Relaxed surfaces of Pt4GaMg3 (R3)

Miller indices refer to the conventional cell with roughly a = 6.9 Å, c = 8.5 Å. A slab's termination, or an adsorbate's site, needn't be the most stable one. Unless it was free, the lattice is the bulk crystal's, which may come from another functional.

A (10-11) slab (2 Ga, 6 Mg and 8 Pt atoms), relaxed in r2SCAN with the first 10 atoms held:
16
Lattice="5.0105 0 0 -0.1293 5.0088 0 0 0 22.8402" pbc="T T F"
Mg 0.667 3.393 5.872
Pt 3.195 4.337 6.183
Mg 3.214 1.82 6.723
Pt 0.674 0.844 6.981
Pt 1.702 3.313 8.389
Ga 4.113 4.22 8.487
Mg 1.751 0.834 9.423
Pt 4.297 1.814 9.391
Pt 3.268 4.383 10.917
Mg 0.788 3.35 10.96
Mg 3.303 1.858 11.866
Pt 0.83 0.771 11.954
Pt 1.927 3.657 13.398
Ga 4.291 4.578 13.742
Pt 4.512 2.119 14.106
Mg 1.998 1.171 14.468

A (10-11) slab with H added as an adsorbate (2 Ga, 1 H, 6 Mg and 8 Pt atoms), relaxed in r2SCAN with the first 10 atoms held:
17
Lattice="5.0105 0 0 -0.1293 5.0088 0 0 0 22.8402" pbc="T T F"
Mg 1.983 1.154 5.856
Pt 4.494 2.109 6.187
Ga 4.265 4.56 6.6
Pt 1.899 3.642 6.947
Pt 0.794 0.815 8.356
Mg 3.328 1.837 8.443
Mg 0.788 3.35 9.381
Pt 3.268 4.383 9.423
Mg 1.751 0.834 10.917
Pt 4.297 1.814 10.949
Ga 4.266 4.262 11.843
Pt 1.846 3.262 11.854
Pt 0.654 1.085 13.311
Mg 3.222 1.853 13.723
Pt 3.655 4.38 14.332
Mg 1.078 3.681 14.449
H 2.89 3.523 15.506

A (10-11) slab with H added as an adsorbate (2 Ga, 1 H, 6 Mg and 8 Pt atoms), relaxed in r2SCAN with the first 10 atoms held:
17
Lattice="5.0105 0 0 -0.1293 5.0088 0 0 0 22.8402" pbc="T T F"
Mg 1.983 1.154 5.856
Pt 4.494 2.109 6.187
Ga 4.265 4.56 6.6
Pt 1.899 3.642 6.947
Pt 0.794 0.815 8.356
Mg 3.328 1.837 8.443
Mg 0.788 3.35 9.381
Pt 3.268 4.383 9.423
Mg 1.751 0.834 10.917
Pt 4.297 1.814 10.949
Ga 4.106 4.234 11.805
Pt 1.607 3.311 12.015
Pt 0.676 0.821 13.317
Mg 3.191 1.731 13.602
Pt 3.103 4.228 14.19
Mg 0.589 3.399 14.539
H 3.721 4.391 15.662

A (10-11) slab with H added as an adsorbate (2 Ga, 1 H, 6 Mg and 8 Pt atoms), relaxed in r2SCAN with the first 10 atoms held:
17
Lattice="5.0105 0 0 -0.1293 5.0088 0 0 0 22.8402" pbc="T T F"
Mg 0.667 3.393 5.872
Pt 3.195 4.337 6.183
Mg 3.214 1.82 6.723
Pt 0.674 0.844 6.981
Pt 1.702 3.313 8.389
Ga 4.113 4.22 8.487
Mg 1.751 0.834 9.423
Pt 4.297 1.814 9.391
Pt 3.268 4.383 10.917
Mg 0.788 3.35 10.96
Mg 3.361 1.84 11.891
Pt 0.882 0.826 12.033
Pt 1.792 3.486 13.338
Ga 4.25 4.35 13.588
Pt 4.549 1.887 14.259
Mg 2.043 0.997 14.521
H 3.704 1.868 15.634

A (10-11) slab with CO added as an adsorbate (1 C, 2 Ga, 6 Mg, 1 O and 8 Pt atoms), relaxed in r2SCAN with the first 10 atoms held:
18
Lattice="5.0105 0 0 -0.1293 5.0088 0 0 0 22.8402" pbc="T T F"
Mg 1.983 1.154 5.856
Pt 4.494 2.109 6.187
Ga 4.265 4.56 6.6
Pt 1.899 3.642 6.947
Pt 0.794 0.815 8.356
Mg 3.328 1.837 8.443
Mg 0.788 3.35 9.381
Pt 3.268 4.383 9.423
Mg 1.751 0.834 10.917
Pt 4.297 1.814 10.949
Ga 4.092 4.233 11.839
Pt 1.665 3.297 12.006
Pt 0.653 0.755 13.3
Mg 3.169 1.705 13.542
Pt 2.918 4.235 14.33
Mg 0.469 3.284 14.419
C 3.129 4.509 16.159
O 3.27 4.675 17.288

A (10-11) slab with CO added as an adsorbate (1 C, 2 Ga, 6 Mg, 1 O and 8 Pt atoms), relaxed in r2SCAN with the first 10 atoms held:
18
Lattice="5.0105 0 0 -0.1293 5.0088 0 0 0 22.8402" pbc="T T F"
Mg 0.667 3.393 5.872
Pt 3.195 4.337 6.183
Mg 3.214 1.82 6.723
Pt 0.674 0.844 6.981
Pt 1.702 3.313 8.389
Ga 4.113 4.22 8.487
Mg 1.751 0.834 9.423
Pt 4.297 1.814 9.391
Pt 3.268 4.383 10.917
Mg 0.788 3.35 10.96
Mg 3.384 1.829 11.893
Pt 0.865 0.824 12.079
Pt 1.864 3.411 13.354
Ga 4.276 4.3 13.503
Pt 4.71 1.853 14.405
Mg 2.154 0.883 14.481
C 4.335 2.155 16.207
O 4.132 2.375 17.318

A (10-11) slab (2 Ga, 6 Mg and 8 Pt atoms), relaxed in r2SCAN with the first 10 atoms held:
16
Lattice="5.0105 0 0 -0.1293 5.0088 0 0 0 22.8402" pbc="T T F"
Mg 1.983 1.154 5.856
Pt 4.494 2.109 6.187
Ga 4.265 4.56 6.6
Pt 1.899 3.642 6.947
Pt 0.794 0.815 8.356
Mg 3.328 1.837 8.443
Mg 0.788 3.35 9.381
Pt 3.268 4.383 9.423
Mg 1.751 0.834 10.917
Pt 4.297 1.814 10.949
Ga 4.236 4.274 11.781
Pt 1.71 3.289 11.905
Pt 0.7 0.927 13.38
Mg 3.239 1.883 13.629
Pt 3.231 4.396 14.046
Mg 0.706 3.471 14.439

A (10-11) slab (2 Ga, 6 Mg and 8 Pt atoms), relaxed in HSE06+D4 with the first 10 atoms held:
16
Lattice="5.0105 0 0 -0.1293 5.0088 0 0 0 22.8402" pbc="T T F"
Mg 1.983 1.154 5.856
Pt 4.494 2.109 6.187
Ga 4.265 4.56 6.6
Pt 1.899 3.642 6.947
Pt 0.794 0.815 8.356
Mg 3.328 1.837 8.443
Mg 0.788 3.35 9.381
Pt 3.268 4.383 9.423
Mg 1.751 0.834 10.917
Pt 4.297 1.814 10.949
Ga 4.252 4.269 11.758
Pt 1.744 3.286 11.873
Pt 0.703 0.935 13.323
Mg 3.249 1.88 13.599
Pt 3.245 4.398 14.017
Mg 0.716 3.484 14.38
